Relaxed structures from a DFT study of a vacancy of Ga in InGaZnO4 (P2/m)

They can include metastable forms and reference structures, such as a clean host or a free molecule. Learned potentials proposed many of the starting structures, and made any amorphous part.

A periodic cell (Ga23In24O96Zn24, net moment 1 μB), relaxed in HSE06:
167
Lattice="-9.4983 3.2922 -8.6329 -2.0037 -9.8765 8.6329 -7.7547 6.5843 8.6329" pbc="T T T"
O -11.431 4.949 -5.413
O -8.636 3.292 -5.298
In -7.63 1.643 -4.335
In -10.434 -0.134 -4.189
In -10.441 3.421 -4.211
O -12.374 3.216 -3.417
O -6.641 -0.004 -3.321
O -9.64 1.646 -3.269
O -9.5 -1.721 -3.146
Zn -12.433 3.286 -1.363
Zn -12.441 0.016 -1.341
Zn -6.683 -0.006 -1.335
Zn -6.711 3.291 -1.335
Zn -12.434 6.587 -1.349
Ga -15.285 8.227 -1.268
Ga -9.538 -1.669 -1.194
Ga -9.567 1.645 -1.248
Ga -3.814 1.646 -1.248
Ga -9.543 4.961 -1.206
O -10.46 -0.01 -1.131
O -10.461 3.3 -1.141
O -10.459 -3.305 -1.012
O -7.729 1.633 -1.002
O -13.471 1.66 -1.007
O -13.433 4.923 -0.968
O -7.688 -1.651 -0.9
O -4.688 -0.064 -0.905
O -9.507 -4.935 0.938
O -9.546 -1.62 0.917
O -0.888 0.247 0.885
O -9.556 1.649 0.882
O -3.753 1.692 0.943
O -15.268 4.937 0.888
O -9.55 4.919 0.907
O -15.29 8.222 0.948
O -12.552 -3.23 1.032
O -12.53 0.027 1.006
O -6.794 0.023 1.042
O -12.518 3.28 1.028
O -6.811 3.277 1.033
O -6.762 -3.288 1.065
O -12.527 6.579 1.059
Ga -7.681 -4.94 1.237
Ga -13.455 -1.611 1.234
Ga -7.691 -1.643 1.24
Ga -13.452 1.655 1.235
Ga -13.442 4.934 1.195
Zn -10.576 -6.596 1.314
Zn -4.789 -3.378 1.349
Zn -10.569 -3.311 1.293
Zn -4.813 0.111 1.305
Ga -7.723 1.651 1.277
Zn -16.332 6.588 1.328
O -3.596 -1.647 1.434
Zn -10.565 0.012 1.366
Zn -10.551 3.29 1.378
O -2.749 -1.578 2.426
O -13.482 4.927 3.139
O -7.702 -4.951 3.19
O -13.46 -1.61 3.181
O -7.719 -1.648 3.177
O -13.474 1.637 3.167
O -7.737 1.651 3.199
O -7.713 4.927 3.214
O -13.472 8.243 3.168
O -10.612 -3.276 3.291
O -4.896 -3.323 3.336
O -10.619 0.037 3.336
O -4.901 -0.009 3.293
O -16.341 3.294 3.299
O -10.581 3.3 3.342
O -4.872 3.289 3.29
O -16.378 6.573 3.349
O -10.572 6.571 3.339
In -12.524 3.282 4.227
In -12.524 6.595 4.207
In -6.761 -6.597 4.324
In -3.879 -4.953 4.307
In -9.621 -4.925 4.286
In -6.796 -3.312 4.315
In -12.508 -3.244 4.305
In -15.39 -1.643 4.288
In -9.646 -1.637 4.312
In -12.518 0.019 4.342
In -6.797 0.016 4.303
In -15.389 1.644 4.327
In -3.887 1.647 4.268
In -15.353 4.917 4.313
In -4.03 -1.659 4.394
In -9.645 1.666 4.417
In -6.761 3.288 4.36
In -9.608 4.94 4.454
O -2.871 -3.222 5.244
O -8.675 -6.584 5.304
O -2.883 -6.55 5.321
O -14.411 -3.3 5.296
O -8.675 -3.292 5.312
O -14.417 -0.004 5.321
O -8.665 -0.023 5.32
O -14.38 3.285 5.329
O -11.676 4.944 5.328
O -5.881 -8.271 5.443
O -5.814 -4.945 5.443
O -11.568 -1.626 5.444
O -5.777 1.612 5.421
O -17.286 1.658 5.444
O -8.631 3.268 5.373
O -11.524 -4.862 5.464
O -5.878 -1.651 5.451
O -11.628 1.691 5.455
Ga -11.548 4.946 7.18
Zn -2.946 -6.568 7.316
Zn -8.709 -3.3 7.307
Zn -14.445 0.001 7.311
Zn -8.708 -0.013 7.321
Zn -14.414 3.3 7.315
Ga -5.816 -4.938 7.387
Ga -11.559 -1.636 7.403
Ga -5.834 -1.64 7.415
Ga -17.292 1.633 7.401
Ga -11.563 1.656 7.406
Ga -5.802 1.655 7.383
O -9.779 4.945 7.383
O -18.152 -0.013 7.529
Zn -8.723 3.319 7.522
O -6.664 3.302 7.507
Zn -8.719 6.572 7.509
O -4.009 -8.163 7.573
O -6.742 -6.585 7.596
O -12.473 -3.281 7.589
O -6.734 -3.293 7.585
O -12.475 0.01 7.595
O -6.727 0.009 7.582
O -9.753 1.592 7.601
O -9.709 -4.943 7.707
O -3.968 -4.898 7.662
O -15.444 -1.653 7.714
O -9.722 -1.666 7.696
O -15.436 1.663 7.705
O -12.422 3.368 7.734
O -5.795 -4.916 9.546
O -5.787 -1.639 9.528
O -8.66 3.08 9.547
O -11.548 -1.664 9.56
O -11.509 1.605 9.6
O -8.806 -3.311 9.688
O -8.798 -0.05 9.691
O -14.527 -0.001 9.682
Ga -15.457 -1.646 9.844
Ga -3.903 -8.206 9.89
Zn -6.822 -6.56 9.937
Ga -9.711 -4.951 9.916
Ga -9.712 -1.67 9.903
Zn -6.82 0.027 9.936
Ga -9.651 1.632 9.902
Zn -12.555 -3.302 9.992
Zn -6.828 -3.278 9.955
Zn -12.554 -0.028 9.983
O -9.717 -1.661 11.843
O -6.866 -3.277 11.935
O -9.681 1.651 11.868
O -12.608 -0.033 11.975
In -8.749 -0.043 12.935
In -8.763 -3.299 12.985
In -11.635 -1.663 13.04
O -7.771 -4.941 14.045
O -10.629 -3.269 14.007

A periodic cell (Ga23In24O96Zn24, charge -3), relaxed in HSE06:
167
Lattice="-9.4983 3.2922 -8.6329 -2.0037 -9.8765 8.6329 -7.7547 6.5843 8.6329" pbc="T T T"
O -11.453 4.959 -5.435
O -8.585 3.292 -5.309
In -10.519 0.027 -4.333
In -7.637 1.646 -4.31
In -10.517 3.268 -4.338
O -6.689 0.005 -3.308
O -12.425 3.344 -3.273
O -9.567 -1.63 -3.184
O -9.502 1.646 -3.139
Zn -12.442 0.011 -1.314
Zn -6.684 0.013 -1.311
Ga -3.833 1.687 -1.274
Zn -12.428 3.307 -1.313
Zn -6.71 3.299 -1.323
Zn -12.426 6.577 -1.329
Ga -9.547 -1.645 -1.245
Ga -9.544 1.659 -1.227
Ga -9.549 4.926 -1.247
Ga -15.274 8.228 -1.248
O -4.741 0.085 -1.127
O -10.458 -3.291 -1.04
O -10.456 0.006 -1
O -10.459 3.296 -1.031
O -7.703 -1.649 -0.934
O -13.464 1.664 -0.905
O -7.707 1.658 -0.885
O -13.445 4.948 -0.909
O -4.036 -1.656 0.727
O -9.516 -4.94 0.92
O -9.526 -1.657 0.936
O -0.889 0.256 0.86
O -3.784 1.673 0.944
O -15.276 4.932 0.912
O -9.532 4.938 0.949
O -15.279 8.224 0.934
O -6.788 -3.313 1.04
O -12.545 -3.241 1.034
O -9.551 1.673 0.964
O -12.541 0.017 1.051
O -6.802 0.009 1.056
O -12.514 3.299 1.068
O -6.81 3.312 1.08
O -12.507 6.582 1.075
Ga -7.689 -4.942 1.239
Ga -7.67 -1.656 1.228
Ga -13.464 -1.625 1.228
Ga -13.459 1.665 1.233
Ga -13.446 4.943 1.246
Zn -10.585 -6.601 1.332
Zn -10.566 -3.315 1.3
Zn -4.75 -3.292 1.311
Zn -10.545 -0.001 1.311
Zn -4.755 -0.019 1.311
Ga -7.701 1.647 1.266
Zn -16.345 6.596 1.329
Zn -10.542 3.315 1.444
O -7.7 -4.94 3.191
O -7.685 -1.662 3.179
O -13.461 -1.643 3.18
O -7.699 1.638 3.205
O -13.476 1.651 3.172
O -13.486 4.939 3.177
O -13.46 8.223 3.188
O -10.604 -3.303 3.299
O -4.848 -3.304 3.308
O -10.592 -0.006 3.297
O -4.847 -0.002 3.304
O -16.379 3.305 3.29
O -4.866 3.29 3.315
O -7.714 4.938 3.287
O -16.356 6.587 3.317
O -1.938 -1.645 3.378
O -10.583 3.331 3.419
O -10.583 6.534 3.43
In -6.758 -6.582 4.286
In -9.634 -4.948 4.322
In -3.875 -4.939 4.31
In -12.506 -3.305 4.312
In -6.738 -3.291 4.303
In -9.621 -1.659 4.287
In -15.388 -1.643 4.295
In -3.827 -1.645 4.286
In -12.511 -0.011 4.275
In -6.735 -0.007 4.301
In -3.877 1.647 4.309
In -15.399 1.653 4.3
In -12.532 3.29 4.327
In -15.4 4.947 4.307
In -12.531 6.582 4.34
In -9.626 1.639 4.367
In -6.759 3.287 4.366
In -9.681 4.932 4.739
O -8.644 -6.586 5.322
O -2.896 -6.56 5.327
O -14.405 -3.274 5.316
O -8.645 -3.3 5.306
O -8.633 -0.052 5.3
O -14.409 0.001 5.298
O -14.455 3.288 5.301
O -5.847 -8.187 5.408
O -11.564 -4.952 5.428
O -5.815 -4.937 5.442
O -2.929 -3.337 5.366
O -11.555 -1.66 5.419
O -5.784 -1.655 5.438
O -11.602 1.591 5.385
O -5.784 1.621 5.443
O -17.297 1.677 5.438
O -8.603 3.198 5.391
O -11.756 4.932 5.459
O -9.768 4.931 7.161
Zn -2.951 -6.567 7.316
Zn -8.71 -3.316 7.299
Zn -14.448 -0.01 7.285
Zn -8.707 -0.032 7.3
Ga -11.583 1.592 7.342
Zn -14.436 3.279 7.303
Ga -5.821 -4.923 7.379
Ga -11.562 -1.682 7.372
Ga -5.806 -1.634 7.375
Ga -17.303 1.633 7.397
Ga -5.799 1.659 7.399
O -18.154 -0.016 7.524
O -12.494 3.192 7.49
Zn -8.739 3.289 7.501
O -6.654 3.307 7.52
Ga -11.594 4.93 7.497
Zn -8.739 6.57 7.514
O -4.027 -8.146 7.594
O -6.748 -6.545 7.609
O -12.463 -3.317 7.558
O -6.728 -3.277 7.59
O -12.485 -0.058 7.587
O -6.719 0.002 7.581
O -9.775 1.55 7.555
O -9.724 -4.945 7.659
O -3.987 -4.911 7.719
O -15.431 -1.657 7.719
O -9.731 -1.688 7.69
O -15.454 1.629 7.684
O -8.647 3.018 9.477
O -5.813 -4.917 9.582
O -11.562 -1.695 9.584
O -5.808 -1.634 9.561
O -11.531 1.606 9.564
O -8.817 -3.323 9.696
O -8.817 -0.064 9.66
O -14.536 -0.005 9.697
Ga -3.938 -8.214 9.878
Ga -15.449 -1.654 9.878
Ga -9.725 -1.679 9.906
Zn -6.842 0.028 9.932
Ga -9.69 1.621 9.889
Zn -6.821 -6.583 9.957
Ga -9.724 -4.947 10.014
Zn -6.834 -3.275 9.958
Zn -12.551 -0.019 9.956
Zn -12.55 -3.326 10.094
O -9.715 -1.651 11.841
O -9.707 1.634 11.832
O -6.878 -3.279 11.942
O -12.596 -0.011 11.947
In -8.766 0.008 12.95
In -8.771 -3.29 13.004
In -11.636 -1.652 13.014
O -10.61 -3.21 14.037
O -7.762 -4.935 14.063

A periodic cell (Ga23In24O96Zn24, net moment 1 μB), relaxed in DD-r2SCAN (24.7% exact exchange):
167
Lattice="-9.4467 3.2725 -8.5453 -1.9887 -9.8174 8.5453 -7.7065 6.545 8.5453" pbc="T T T"
O -11.367 4.921 -5.368
O -8.578 3.269 -5.251
In -7.583 1.631 -4.286
In -10.375 -0.131 -4.163
In -10.383 3.394 -4.194
O -12.299 3.196 -3.383
O -6.597 -0.005 -3.281
O -9.587 1.636 -3.238
O -9.445 -1.709 -3.116
Zn -12.363 0.014 -1.322
Zn -6.639 -0.007 -1.31
Zn -12.354 3.265 -1.347
Zn -6.67 3.27 -1.311
Zn -12.356 6.545 -1.329
Ga -9.482 -1.66 -1.182
Ga -9.513 1.634 -1.237
Ga -3.792 1.633 -1.223
Ga -9.488 4.928 -1.196
Ga -15.192 8.175 -1.245
O -10.396 -0.011 -1.113
O -10.398 3.278 -1.122
O -10.394 -3.286 -1.001
O -13.392 1.649 -1.001
O -7.685 1.621 -0.993
O -13.352 4.891 -0.958
O -7.643 -1.642 -0.894
O -4.656 -0.07 -0.881
O -9.445 -4.907 0.93
O -9.487 -1.613 0.911
O -0.881 0.235 0.883
O -9.498 1.637 0.874
O -3.732 1.68 0.934
O -15.175 4.907 0.881
O -9.49 4.888 0.9
O -15.19 8.17 0.934
O -12.475 -3.213 1.016
O -12.454 0.026 0.99
O -6.753 0.021 1.028
O -12.442 3.258 1.016
O -6.771 3.256 1.019
O -12.448 6.538 1.049
O -6.717 -3.266 1.053
Ga -7.629 -4.91 1.22
Ga -13.371 -1.603 1.215
Ga -7.644 -1.635 1.223
Ga -13.368 1.643 1.216
Ga -13.358 4.903 1.177
Zn -10.506 -6.561 1.291
Zn -10.506 -3.293 1.274
Zn -4.751 -3.342 1.33
Zn -10.502 0.01 1.343
Zn -4.781 0.1 1.287
Ga -7.676 1.639 1.257
Zn -16.231 6.55 1.308
O -3.524 -1.637 1.421
Zn -10.487 3.269 1.356
O -2.704 -1.566 2.43
O -13.375 -1.601 3.146
O -7.671 -1.639 3.144
O -13.389 1.624 3.133
O -13.399 4.896 3.104
O -13.387 8.193 3.135
O -7.651 -4.924 3.156
O -7.687 1.639 3.165
O -7.665 4.895 3.185
O -10.546 -3.258 3.255
O -4.862 -3.301 3.299
O -10.554 0.037 3.301
O -4.868 -0.017 3.253
O -16.24 3.272 3.263
O -10.51 3.281 3.309
O -4.841 3.267 3.253
O -16.272 6.531 3.311
O -10.501 6.528 3.308
In -9.562 -4.898 4.243
In -15.295 -1.635 4.244
In -3.859 1.634 4.221
In -12.445 3.261 4.183
In -12.446 6.553 4.162
In -6.717 -6.559 4.284
In -3.852 -4.925 4.263
In -6.752 -3.293 4.271
In -12.431 -3.228 4.26
In -9.586 -1.629 4.27
In -12.44 0.019 4.302
In -6.754 0.013 4.26
In -15.292 1.633 4.285
In -6.716 3.266 4.318
In -15.258 4.886 4.273
In -4.001 -1.653 4.357
In -9.584 1.654 4.373
In -9.548 4.909 4.425
O -14.323 -3.284 5.244
O -2.847 -3.208 5.195
O -8.619 -6.546 5.257
O -2.86 -6.512 5.273
O -8.621 -3.274 5.263
O -14.328 -0.006 5.272
O -8.611 -0.024 5.273
O -8.572 3.241 5.329
O -14.288 3.263 5.281
O -11.609 4.913 5.279
O -5.842 -8.227 5.398
O -5.775 -4.916 5.392
O -11.457 -4.841 5.405
O -11.496 -1.619 5.393
O -5.844 -1.643 5.4
O -17.179 1.648 5.392
O -5.736 1.597 5.368
O -11.555 1.683 5.41
Ga -11.474 4.917 7.117
Zn -8.652 -3.282 7.242
Zn -14.352 0.001 7.247
Zn -2.92 -6.529 7.252
Ga -5.778 -4.91 7.319
Ga -11.488 -1.628 7.335
Ga -5.798 -1.632 7.345
Zn -8.65 -0.014 7.257
Ga -17.185 1.623 7.332
Ga -11.491 1.648 7.344
Ga -5.763 1.642 7.313
Zn -14.319 3.28 7.252
O -9.713 4.914 7.293
Zn -8.659 3.302 7.447
O -6.617 3.279 7.436
Zn -8.654 6.529 7.431
O -3.98 -8.116 7.508
O -6.697 -6.547 7.523
O -12.393 -3.265 7.513
O -6.69 -3.275 7.515
O -18.037 -0.014 7.459
O -12.394 0.01 7.523
O -6.681 0.008 7.51
O -9.69 1.584 7.538
O -9.651 -4.915 7.626
O -3.941 -4.87 7.584
O -9.661 -1.658 7.621
O -15.345 -1.645 7.634
O -15.339 1.653 7.627
O -12.34 3.354 7.671
O -5.745 -1.63 9.433
O -5.753 -4.89 9.451
O -11.474 -1.655 9.465
O -11.44 1.598 9.505
O -8.609 3.074 9.463
O -8.75 -3.294 9.589
O -14.435 -0.001 9.58
O -8.741 -0.049 9.59
Ga -15.354 -1.637 9.74
Ga -3.876 -8.16 9.773
Zn -6.781 -6.521 9.829
Ga -9.65 -4.923 9.814
Zn -6.784 -3.26 9.845
Ga -9.648 -1.661 9.796
Zn -6.775 0.027 9.83
Ga -9.59 1.623 9.789
Zn -12.473 -3.285 9.887
Zn -12.476 -0.027 9.876
O -9.653 -1.653 11.721
O -9.62 1.637 11.741
O -6.818 -3.259 11.811
O -12.528 -0.036 11.854
In -8.69 -0.043 12.804
In -8.702 -3.281 12.854
In -11.558 -1.654 12.911
O -7.716 -4.914 13.907
O -10.554 -3.246 13.874

A periodic cell (Ga23In24O96Zn24, charge -3), relaxed in DD-r2SCAN (24.7% exact exchange):
167
Lattice="-9.4467 3.2725 -8.5453 -1.9887 -9.8174 8.5453 -7.7065 6.545 8.5453" pbc="T T T"
O -11.388 4.933 -5.395
O -8.532 3.274 -5.269
In -10.459 0.027 -4.314
In -7.593 1.637 -4.277
In -10.456 3.249 -4.315
O -6.65 0.007 -3.28
O -12.352 3.322 -3.253
O -9.513 -1.619 -3.163
O -9.452 1.637 -3.121
Zn -12.366 0.013 -1.308
Zn -6.644 0.012 -1.3
Ga -3.81 1.677 -1.262
Zn -12.353 3.286 -1.307
Zn -6.668 3.279 -1.31
Zn -12.351 6.537 -1.317
Ga -9.493 -1.634 -1.24
Ga -9.492 1.649 -1.223
Ga -9.496 4.895 -1.238
Ga -15.185 8.181 -1.242
O -4.712 0.083 -1.119
O -10.395 -3.27 -1.037
O -10.395 0.005 -0.998
O -10.398 3.274 -1.027
O -7.661 -1.638 -0.936
O -7.665 1.648 -0.89
O -13.385 1.654 -0.907
O -13.367 4.916 -0.912
O -3.999 -1.645 0.718
O -0.883 0.25 0.847
O -9.459 -4.91 0.901
O -9.468 -1.647 0.919
O -9.493 1.662 0.945
O -3.761 1.667 0.921
O -15.184 4.906 0.893
O -9.477 4.909 0.924
O -15.183 8.177 0.912
O -6.746 -3.291 1.014
O -12.471 -3.223 1.008
O -12.467 0.018 1.029
O -6.76 0.01 1.029
O -12.439 3.279 1.045
O -12.432 6.542 1.048
O -6.77 3.292 1.054
Ga -7.641 -4.911 1.21
Ga -13.381 -1.615 1.201
Ga -7.622 -1.645 1.201
Ga -7.654 1.636 1.237
Ga -13.376 1.656 1.205
Ga -13.365 4.914 1.217
Zn -10.52 -6.564 1.299
Zn -10.505 -3.296 1.271
Zn -4.723 -3.273 1.278
Zn -10.484 -0.002 1.28
Zn -4.727 -0.015 1.278
Zn -16.246 6.562 1.296
Zn -10.481 3.294 1.411
O -7.653 -4.909 3.145
O -7.638 -1.651 3.135
O -13.378 -1.634 3.135
O -13.393 1.641 3.128
O -13.404 4.911 3.132
O -13.377 8.174 3.142
O -7.652 1.628 3.159
O -16.28 3.286 3.241
O -7.672 4.909 3.238
O -10.54 -3.283 3.253
O -4.82 -3.286 3.259
O -1.924 -1.634 3.317
O -10.527 -0.005 3.252
O -4.819 0.002 3.256
O -4.836 3.272 3.265
O -16.254 6.549 3.268
O -10.517 3.314 3.372
O -10.517 6.493 3.383
In -6.716 -6.541 4.233
In -6.696 -3.271 4.25
In -15.294 -1.633 4.239
In -9.563 -1.649 4.234
In -3.802 -1.635 4.22
In -12.435 -0.01 4.223
In -6.693 -0.007 4.248
In -15.306 1.644 4.244
In -9.574 -4.918 4.269
In -3.849 -4.909 4.254
In -12.431 -3.285 4.26
In -9.567 1.629 4.315
In -3.851 1.638 4.252
In -12.456 3.271 4.274
In -6.716 3.268 4.309
In -15.307 4.918 4.254
In -12.455 6.545 4.287
In -9.62 4.904 4.681
O -8.591 -3.28 5.248
O -8.579 -0.052 5.242
O -14.322 0.002 5.237
O -14.368 3.269 5.241
O -5.809 -8.137 5.348
O -8.59 -6.546 5.262
O -2.876 -6.519 5.266
O -14.32 -3.254 5.255
O -2.907 -3.313 5.297
O -11.531 1.584 5.327
O -8.546 3.177 5.33
O -11.494 -4.923 5.366
O -5.778 -4.908 5.379
O -11.485 -1.649 5.358
O -5.746 -1.644 5.374
O -5.746 1.612 5.379
O -17.192 1.668 5.373
O -11.688 4.903 5.398
O -9.707 4.903 7.074
Zn -2.926 -6.526 7.24
Zn -8.652 -3.296 7.226
Zn -14.359 -0.007 7.209
Zn -8.649 -0.031 7.226
Zn -14.347 3.262 7.227
Ga -5.783 -4.893 7.3
Ga -11.493 -1.672 7.295
Ga -5.767 -1.624 7.294
Ga -17.2 1.625 7.315
Ga -11.513 1.585 7.268
Ga -5.762 1.65 7.317
O -18.044 -0.015 7.441
O -12.417 3.176 7.41
Zn -8.68 3.274 7.412
O -6.61 3.288 7.436
Ga -11.522 4.902 7.41
Zn -8.68 6.529 7.425
O -3.998 -8.097 7.51
O -6.704 -6.504 7.525
O -12.387 -3.297 7.474
O -6.683 -3.256 7.507
O -12.408 -0.056 7.503
O -6.673 0.003 7.497
O -9.713 1.543 7.474
O -9.665 -4.915 7.576
O -3.96 -4.88 7.627
O -9.672 -1.677 7.603
O -15.337 -1.646 7.628
O -15.362 1.622 7.596
O -8.593 3.007 9.376
O -5.771 -4.885 9.474
O -11.49 -1.685 9.474
O -5.767 -1.621 9.455
O -8.761 -0.06 9.545
O -11.461 1.595 9.452
O -8.761 -3.303 9.582
O -14.447 -0.004 9.584
Ga -3.911 -8.166 9.759
Zn -6.78 -6.54 9.836
Zn -6.791 -3.252 9.836
Ga -9.662 -1.666 9.785
Ga -15.349 -1.643 9.761
Zn -12.476 -0.02 9.836
Zn -6.799 0.031 9.813
Ga -9.63 1.614 9.766
Ga -9.663 -4.916 9.889
Zn -12.473 -3.307 9.972
O -9.653 -1.639 11.705
O -9.647 1.621 11.695
O -6.832 -3.259 11.805
O -12.517 -0.012 11.812
In -8.708 0.009 12.806
In -8.713 -3.269 12.858
In -11.562 -1.641 12.873
O -7.71 -4.904 13.911
O -10.538 -3.187 13.888

A periodic cell (Ga23In24O96Zn24, net moment 1 μB), relaxed in r2SCAN:
167
Lattice="-9.5138 3.2959 -8.5977 -2.0024 -9.8877 8.5977 -7.7605 6.5918 8.5977" pbc="T T T"
O -11.452 4.958 -5.411
O -8.636 3.29 -5.295
In -7.639 1.643 -4.307
In -10.457 -0.124 -4.208
In -10.465 3.41 -4.24
O -12.389 3.224 -3.393
O -6.642 -0.004 -3.29
O -9.656 1.648 -3.256
O -9.518 -1.714 -3.137
Zn -12.442 3.289 -1.354
Zn -12.451 0.016 -1.328
Zn -6.684 -0.007 -1.31
Zn -6.718 3.294 -1.314
Zn -12.444 6.592 -1.334
Ga -9.552 -1.668 -1.191
Ga -9.582 1.645 -1.242
Ga -3.818 1.646 -1.221
Ga -9.559 4.961 -1.206
Ga -15.301 8.234 -1.247
O -10.476 -0.009 -1.111
O -10.478 3.3 -1.116
O -10.472 -3.308 -1.003
O -7.738 1.632 -0.996
O -13.482 1.662 -0.995
O -13.444 4.926 -0.961
O -7.696 -1.653 -0.901
O -4.69 -0.076 -0.877
O -9.515 -4.943 0.931
O -9.555 -1.624 0.916
O -0.891 0.221 0.891
O -9.566 1.648 0.881
O -3.763 1.69 0.934
O -15.287 4.944 0.884
O -9.561 4.924 0.905
O -15.303 8.228 0.934
O -12.556 -3.236 1.016
O -12.535 0.025 0.993
O -6.789 0.021 1.027
O -12.525 3.283 1.021
O -6.814 3.279 1.018
O -6.757 -3.288 1.051
O -12.533 6.585 1.051
Ga -7.68 -4.943 1.224
Ga -13.464 -1.615 1.219
Ga -7.695 -1.645 1.226
Ga -13.461 1.655 1.217
Ga -13.452 4.938 1.184
Zn -10.582 -6.607 1.293
Zn -4.773 -3.353 1.332
Zn -10.577 -3.315 1.279
Zn -10.575 0.01 1.347
Zn -4.796 0.082 1.293
Ga -7.726 1.648 1.259
Zn -16.348 6.596 1.312
O -3.543 -1.643 1.434
Zn -10.56 3.291 1.355
O -2.7 -1.607 2.473
O -13.496 4.933 3.124
O -7.707 -4.959 3.172
O -13.47 -1.613 3.162
O -7.724 -1.65 3.161
O -13.484 1.635 3.151
O -7.742 1.654 3.182
O -7.72 4.931 3.2
O -13.484 8.253 3.152
O -10.62 -3.282 3.268
O -4.899 -3.328 3.308
O -10.628 0.037 3.315
O -4.903 -0.014 3.264
O -16.354 3.297 3.279
O -10.585 3.303 3.319
O -4.877 3.292 3.267
O -16.385 6.579 3.321
O -10.577 6.578 3.317
In -3.887 1.647 4.247
In -12.532 3.284 4.209
In -12.534 6.601 4.19
In -6.765 -6.606 4.312
In -3.881 -4.96 4.289
In -9.631 -4.933 4.271
In -12.519 -3.253 4.285
In -6.799 -3.316 4.297
In -15.403 -1.646 4.27
In -9.654 -1.64 4.295
In -12.527 0.018 4.329
In -6.8 0.013 4.286
In -15.4 1.645 4.311
In -6.765 3.29 4.345
In -15.368 4.923 4.306
In -4.019 -1.664 4.367
In -9.651 1.666 4.396
In -9.615 4.944 4.431
O -2.871 -3.233 5.236
O -8.681 -6.592 5.298
O -2.882 -6.561 5.313
O -14.425 -3.306 5.282
O -8.682 -3.297 5.303
O -14.43 -0.006 5.312
O -8.672 -0.023 5.314
O -14.388 3.287 5.322
O -11.682 4.948 5.313
O -5.881 -8.287 5.438
O -5.816 -4.951 5.428
O -11.543 -4.884 5.436
O -5.876 -1.654 5.433
O -11.576 -1.632 5.429
O -5.777 1.61 5.404
O -17.301 1.66 5.429
O -11.632 1.696 5.448
O -8.638 3.27 5.373
Ga -11.551 4.95 7.164
Zn -2.94 -6.573 7.299
Zn -8.713 -3.305 7.29
Zn -14.453 0.001 7.294
Zn -8.709 -0.016 7.305
Zn -14.419 3.304 7.302
Ga -5.82 -4.944 7.368
Ga -11.57 -1.641 7.383
Ga -5.836 -1.643 7.39
Ga -17.306 1.636 7.381
Ga -11.57 1.658 7.395
Ga -5.804 1.654 7.361
O -9.781 4.948 7.379
O -18.172 -0.013 7.508
Zn -8.72 3.325 7.486
O -6.672 3.303 7.484
Zn -8.717 6.574 7.475
O -4.002 -8.175 7.567
O -6.749 -6.593 7.574
O -3.966 -4.903 7.634
O -12.486 -3.29 7.565
O -6.741 -3.297 7.564
O -12.486 0.009 7.573
O -6.732 0.008 7.56
O -9.75 1.596 7.597
O -9.719 -4.949 7.675
O -15.451 -1.657 7.682
O -9.726 -1.669 7.671
O -15.444 1.665 7.676
O -12.429 3.379 7.723
O -5.797 -4.926 9.507
O -11.558 -1.664 9.521
O -5.789 -1.642 9.492
O -8.671 3.11 9.522
O -8.806 -3.317 9.641
O -14.533 -0.002 9.634
O -8.795 -0.049 9.646
O -11.524 1.611 9.557
Ga -3.9 -8.22 9.819
Ga -15.463 -1.649 9.799
Ga -9.655 1.638 9.84
Zn -6.829 -6.571 9.887
Ga -9.717 -4.957 9.866
Zn -12.563 -3.307 9.939
Zn -6.831 -3.284 9.904
Ga -9.714 -1.672 9.852
Zn -12.565 -0.025 9.934
Zn -6.82 0.026 9.89
O -9.724 -1.667 11.792
O -9.692 1.645 11.805
O -6.867 -3.281 11.878
O -12.617 -0.037 11.92
In -8.764 -3.304 12.935
In -8.752 -0.041 12.882
In -11.64 -1.666 12.989
O -7.772 -4.949 13.997
O -10.634 -3.275 13.971
